Relaxed structures: P4/nmm BaHfN2(001) on F-43m GaAs(110)

4 cells of BaHfN2(001) on 3 of GaAs(110), with [110] along [001]; the film is strained by +2.8% and −3.1% in the plane and +0.6% along its normal. The learned potential PET-MAD placed the film on the substrate, for up to three pairs of terminations. DFT then relaxed up to 6 Å on each side of the interface, with the rest of the substrate held and the rest of the film rigid, and the same atoms of each slab alone.

The interface (36 As, 24 Ba, 36 Ga, 24 Hf and 48 N atoms), relaxed in r2SCAN+rVV10:
168
Lattice="0 5.6497 0 -11.9848 0 0 0 0 64" pbc="T T F"
As -7.998 1.229 7.697
As -4.003 1.229 7.697
As -0.008 1.229 7.697
Ga -9.995 2.421 8.366
Ga -6 2.421 8.366
Ga -2.005 2.421 8.366
Ga -7.991 0.015 9.851
Ga -3.996 0.015 9.851
Ga -0.001 0.015 9.851
As -9.99 4.246 9.95
As -5.995 4.246 9.95
As -2 4.246 9.95
As -7.991 1.387 11.916
As -3.996 1.387 11.916
As -0.001 1.387 11.916
Ga -9.987 2.811 11.948
Ga -5.992 2.811 11.948
Ga -1.998 2.811 11.948
Ga -7.99 0 13.93
Ga -3.995 0 13.93
Ga 0 0 13.93
As -9.987 4.237 13.93
As -5.992 4.237 13.93
As -1.997 4.237 13.93
As -7.99 1.412 15.927
As -3.995 1.412 15.927
As 0 1.412 15.927
Ga -9.987 2.825 15.927
Ga -5.992 2.825 15.927
Ga -1.997 2.825 15.927
Ga -7.99 0 17.925
Ga -3.995 0 17.925
Ga 0 0 17.925
As -9.987 4.237 17.925
As -5.992 4.237 17.925
As -1.997 4.237 17.925
As -7.99 1.412 19.922
As -3.995 1.412 19.922
As 0 1.412 19.922
Ga -9.987 2.825 19.922
Ga -5.992 2.825 19.922
Ga -1.997 2.825 19.922
Ga -7.99 0 21.92
Ga -3.995 0 21.92
Ga 0 0 21.92
As -9.987 4.237 21.92
As -5.992 4.237 21.92
As -1.997 4.237 21.92
As -7.99 1.412 23.917
As -3.995 1.412 23.917
As 0 1.412 23.917
Ga -9.987 2.825 23.917
Ga -5.992 2.825 23.917
Ga -1.997 2.825 23.917
As -9.987 4.216 25.942
As -5.992 4.224 25.938
As -1.997 4.216 25.942
Ga -7.994 5.638 25.905
Ga -3.991 5.639 25.907
Ga 0.001 5.63 25.891
As -11.983 1.414 27.887
As -7.997 1.423 27.91
As -3.988 1.424 27.912
Ga -5.992 2.844 27.979
Ga -9.997 2.86 28.007
Ga -1.987 2.856 28.004
Ga -11.983 5.208 29.4
Ga -7.988 5.235 29.463
Ga -3.995 5.24 29.471
As -5.99 4.046 30.138
As -9.988 4.084 30.166
As -1.994 4.082 30.16
Ba -2.971 2.515 33.244
Ba -8.972 2.511 33.258
Ba -11.963 5.278 33.272
Ba -6.001 5.313 33.356
N -0.24 2.482 33.731
N -9.209 5.331 33.733
N -3.235 5.334 33.725
N -6.25 2.468 33.757
Hf -6.171 2.49 35.708
Hf -0.176 2.488 35.689
Hf -9.163 5.323 35.694
Hf -3.167 5.324 35.686
N -10.669 1.078 36.436
N -7.674 1.082 36.448
N -4.673 1.076 36.438
N -1.68 1.084 36.438
N -10.67 3.91 36.418
N -7.674 3.906 36.43
N -4.673 3.913 36.42
N -1.679 3.904 36.419
Hf -9.172 2.496 37.119
Hf -3.177 2.496 37.117
Hf -6.172 5.318 37.123
Hf -0.182 5.317 37.118
N -9.172 2.494 39.105
N -3.179 2.494 39.105
N -6.175 5.319 39.105
N -0.183 5.319 39.105
Ba -6.175 2.495 39.333
Ba -0.183 2.495 39.333
Ba -9.172 5.32 39.333
Ba -3.179 5.32 39.333
Ba -9.173 2.495 41.876
Ba -3.18 2.495 41.876
Ba -6.176 5.32 41.876
Ba -0.184 5.32 41.876
N -6.177 2.493 42.105
N -0.184 2.493 42.105
N -9.173 5.318 42.105
N -3.181 5.318 42.105
Hf -6.177 2.494 44.088
Hf -0.185 2.494 44.088
Hf -9.173 5.319 44.088
Hf -3.181 5.319 44.088
N -10.67 1.081 44.807
N -7.675 1.082 44.807
N -4.678 1.081 44.807
N -1.682 1.082 44.807
N -10.671 3.907 44.807
N -7.674 3.906 44.807
N -4.679 3.907 44.807
N -1.682 3.906 44.807
Hf -9.173 2.495 45.527
Hf -3.18 2.495 45.527
Hf -6.177 5.319 45.527
Hf -0.184 5.319 45.527
N -9.172 2.494 47.51
N -3.179 2.494 47.51
N -6.175 5.319 47.51
N -0.183 5.319 47.51
Ba -6.175 2.495 47.738
Ba -0.183 2.495 47.738
Ba -9.172 5.32 47.738
Ba -3.179 5.32 47.738
Ba -9.173 2.495 50.281
Ba -3.18 2.495 50.281
Ba -6.176 5.32 50.281
Ba -0.184 5.32 50.281
N -6.177 2.493 50.51
N -0.184 2.493 50.51
N -9.173 5.318 50.51
N -3.181 5.318 50.51
Hf -6.175 2.492 52.49
Hf -0.183 2.492 52.49
Hf -9.171 5.317 52.49
Hf -3.179 5.317 52.49
N -10.668 1.078 53.2
N -7.672 1.079 53.203
N -4.676 1.078 53.2
N -1.68 1.079 53.203
N -10.669 3.904 53.203
N -7.672 3.903 53.2
N -4.676 3.904 53.203
N -1.679 3.903 53.2
Hf -9.171 2.491 53.927
Hf -3.179 2.491 53.927
Hf -6.175 5.316 53.927
Hf -0.182 5.316 53.927
N -9.171 2.485 55.891
N -3.178 2.485 55.891
N -6.174 5.309 55.891
N -0.182 5.309 55.891
Ba -6.169 2.493 56.247
Ba -0.177 2.493 56.247
Ba -9.165 5.317 56.247
Ba -3.173 5.317 56.247

The strained slab of P4/nmm BaHfN2(001) alone (24 Ba, 24 Hf and 48 N atoms), relaxed in r2SCAN+rVV10:
96
Lattice="0 5.6497 0 -11.9848 0 0 0 0 36" pbc="T T F"
Ba -9.006 2.501 6.63
Ba -3.014 2.5 6.63
Ba -6.011 5.325 6.63
Ba -0.018 5.325 6.63
N -6.225 2.505 6.937
N -0.232 2.505 6.937
N -9.22 5.33 6.937
N -3.228 5.33 6.937
Hf -6.165 2.504 8.901
Hf -0.173 2.504 8.901
Hf -9.161 5.328 8.901
Hf -3.169 5.328 8.901
N -10.667 1.088 9.622
N -7.671 1.095 9.622
N -4.675 1.088 9.622
N -1.679 1.095 9.622
N -10.667 3.92 9.622
N -7.671 3.913 9.622
N -4.675 3.919 9.622
N -1.678 3.913 9.622
Hf -9.171 2.504 10.337
Hf -3.178 2.504 10.337
Hf -6.174 5.329 10.337
Hf -0.182 5.329 10.337
N -9.174 2.503 12.312
N -3.181 2.503 12.312
N -6.177 5.328 12.312
N -0.185 5.328 12.312
Ba -6.178 2.505 12.541
Ba -0.185 2.505 12.541
Ba -9.174 5.33 12.541
Ba -3.181 5.33 12.541
Ba -9.175 2.505 15.084
Ba -3.182 2.505 15.084
Ba -6.179 5.33 15.084
Ba -0.186 5.33 15.084
N -6.179 2.503 15.312
N -0.187 2.503 15.312
N -9.175 5.328 15.312
N -3.183 5.328 15.312
Hf -6.179 2.503 17.295
Hf -0.187 2.503 17.295
Hf -9.175 5.328 17.295
Hf -3.183 5.328 17.295
N -10.672 1.091 18.015
N -7.677 1.092 18.015
N -4.68 1.091 18.015
N -1.684 1.092 18.015
N -10.673 3.916 18.015
N -7.676 3.916 18.015
N -4.681 3.916 18.015
N -1.684 3.916 18.015
Hf -9.175 2.504 18.735
Hf -3.183 2.504 18.735
Hf -6.179 5.329 18.735
Hf -0.186 5.329 18.735
N -9.174 2.503 20.718
N -3.181 2.503 20.718
N -6.177 5.328 20.718
N -0.185 5.328 20.718
Ba -6.178 2.505 20.946
Ba -0.185 2.505 20.946
Ba -9.174 5.33 20.946
Ba -3.181 5.33 20.946
Ba -9.175 2.505 23.489
Ba -3.182 2.505 23.489
Ba -6.179 5.33 23.489
Ba -0.186 5.33 23.489
N -6.179 2.503 23.718
N -0.187 2.503 23.718
N -9.175 5.328 23.718
N -3.183 5.328 23.718
Hf -6.177 2.502 25.697
Hf -0.185 2.502 25.697
Hf -9.173 5.327 25.697
Hf -3.181 5.327 25.697
N -10.67 1.088 26.408
N -7.674 1.089 26.41
N -4.678 1.088 26.408
N -1.682 1.089 26.41
N -10.671 3.914 26.41
N -7.674 3.913 26.408
N -4.678 3.914 26.41
N -1.681 3.913 26.408
Hf -9.173 2.501 27.134
Hf -3.181 2.501 27.134
Hf -6.177 5.325 27.134
Hf -0.185 5.325 27.134
N -9.173 2.494 29.098
N -3.18 2.494 29.098
N -6.176 5.319 29.098
N -0.184 5.319 29.098
Ba -6.171 2.502 29.454
Ba -0.179 2.502 29.454
Ba -9.168 5.327 29.454
Ba -3.175 5.327 29.454
